Relaxed structures from a DFT study of MoF6 adsorbed on bare Pt(111)

They can include metastable forms and reference structures, such as a clean host or a free molecule. Learned potentials proposed many of the starting structures, and made any amorphous part.

A slab (F6MoPt64), relaxed in rev-vdW-DF2 with the first 32 atoms held:
71
Lattice="11.1835 0 0 -5.5917 9.6852 0 0 0 28.2044" pbc="T T F"
Pt 0 1.615 5.037
Pt 2.796 1.615 5.037
Pt 5.591 1.615 5.037
Pt 8.388 1.615 5.037
Pt -1.398 4.035 5.037
Pt 1.398 4.035 5.037
Pt 4.193 4.035 5.037
Pt 6.99 4.035 5.037
Pt -2.796 6.457 5.037
Pt 0 6.457 5.037
Pt 2.796 6.457 5.037
Pt 5.592 6.457 5.037
Pt -4.193 8.878 5.037
Pt -1.398 8.878 5.037
Pt 1.398 8.878 5.037
Pt 4.193 8.878 5.037
Pt 1.398 0.807 7.319
Pt 4.193 0.807 7.319
Pt 6.99 0.807 7.319
Pt 9.786 0.807 7.319
Pt 0 3.228 7.319
Pt 2.796 3.228 7.319
Pt 5.592 3.228 7.319
Pt 8.388 3.228 7.319
Pt -1.398 5.65 7.319
Pt 1.398 5.65 7.319
Pt 4.193 5.65 7.319
Pt 6.99 5.65 7.319
Pt -2.796 8.07 7.319
Pt 0 8.07 7.319
Pt 2.796 8.07 7.319
Pt 5.592 8.07 7.319
Pt 0.001 0 9.576
Pt 2.795 0 9.576
Pt 5.592 0 9.578
Pt 8.387 0 9.579
Pt -1.397 2.42 9.576
Pt 1.398 2.42 9.576
Pt 4.192 2.42 9.576
Pt 6.99 2.421 9.578
Pt -2.796 4.842 9.578
Pt 0 4.843 9.578
Pt 2.796 4.843 9.579
Pt 5.592 4.842 9.578
Pt -4.194 7.265 9.576
Pt -1.398 7.263 9.579
Pt 1.398 7.264 9.58
Pt 4.194 7.263 9.579
Pt 0 1.614 11.873
Pt 2.796 1.614 11.873
Pt 5.59 1.619 11.871
Pt 8.389 1.619 11.871
Pt -1.401 4.031 11.871
Pt 1.398 4.028 11.868
Pt 4.197 4.031 11.871
Pt 6.99 4.035 11.874
Pt -2.801 6.455 11.872
Pt -0.009 6.452 11.869
Pt 2.804 6.452 11.869
Pt 5.597 6.455 11.872
Pt -4.194 8.878 11.873
Pt -1.404 8.881 11.869
Pt 1.398 8.888 11.868
Pt 4.2 8.881 11.869
F 2.716 6.522 14.65
F 0.099 6.492 14.654
F 1.381 8.772 14.658
Mo 1.4 7.259 15.76
F 1.42 5.734 16.801
F 0.076 8.001 16.812
F 2.711 8.033 16.806

A slab (F6MoPt64), relaxed in vdW-DF2 with the first 32 atoms held:
71
Lattice="11.6431 0 0 -5.8215 10.0832 0 0 0 29.3636" pbc="T T F"
Pt 0 1.681 5.243
Pt 2.911 1.681 5.243
Pt 5.821 1.681 5.243
Pt 8.732 1.681 5.243
Pt -1.456 4.201 5.243
Pt 1.456 4.201 5.243
Pt 4.366 4.201 5.243
Pt 7.277 4.201 5.243
Pt -2.911 6.722 5.243
Pt 0 6.722 5.243
Pt 2.911 6.722 5.243
Pt 5.821 6.722 5.243
Pt -4.366 9.243 5.243
Pt -1.456 9.243 5.243
Pt 1.456 9.243 5.243
Pt 4.366 9.243 5.243
Pt 1.456 0.84 7.62
Pt 4.366 0.84 7.62
Pt 7.277 0.84 7.62
Pt 10.188 0.84 7.62
Pt 0 3.361 7.62
Pt 2.911 3.361 7.62
Pt 5.821 3.361 7.62
Pt 8.732 3.361 7.62
Pt -1.456 5.882 7.62
Pt 1.456 5.882 7.62
Pt 4.366 5.882 7.62
Pt 7.277 5.882 7.62
Pt -2.911 8.402 7.62
Pt 0 8.402 7.62
Pt 2.911 8.402 7.62
Pt 5.821 8.402 7.62
Pt 0.004 -0.001 9.968
Pt 2.91 -0.001 9.968
Pt -1.451 2.517 9.967
Pt 1.457 2.517 9.968
Pt 4.366 2.517 9.967
Pt 7.279 2.519 9.971
Pt -2.909 5.039 9.971
Pt 0.002 5.04 9.97
Pt 2.913 5.04 9.971
Pt 5.824 5.039 9.971
Pt -4.364 7.563 9.968
Pt -1.454 7.561 9.971
Pt 1.457 7.561 9.974
Pt 4.368 7.56 9.971
Pt 0.001 10.082 9.971
Pt 2.913 10.081 9.97
Pt 0.006 1.676 12.372
Pt 2.913 1.676 12.373
Pt 5.821 1.687 12.369
Pt 8.741 1.686 12.369
Pt -1.458 4.188 12.369
Pt 1.459 4.184 12.363
Pt 4.377 4.189 12.369
Pt 7.281 4.197 12.374
Pt -2.918 6.716 12.369
Pt -0.015 6.708 12.353
Pt 2.932 6.708 12.354
Pt 5.836 6.716 12.369
Pt -4.363 9.24 12.373
Pt -1.465 9.246 12.363
Pt 4.382 9.246 12.363
Pt 1.458 9.26 12.354
F 0.129 6.792 15.168
F 2.795 6.773 15.157
F 1.477 9.091 15.171
Mo 1.472 7.548 16.299
F 1.466 5.991 17.349
F 0.138 8.329 17.366
F 2.827 8.311 17.353
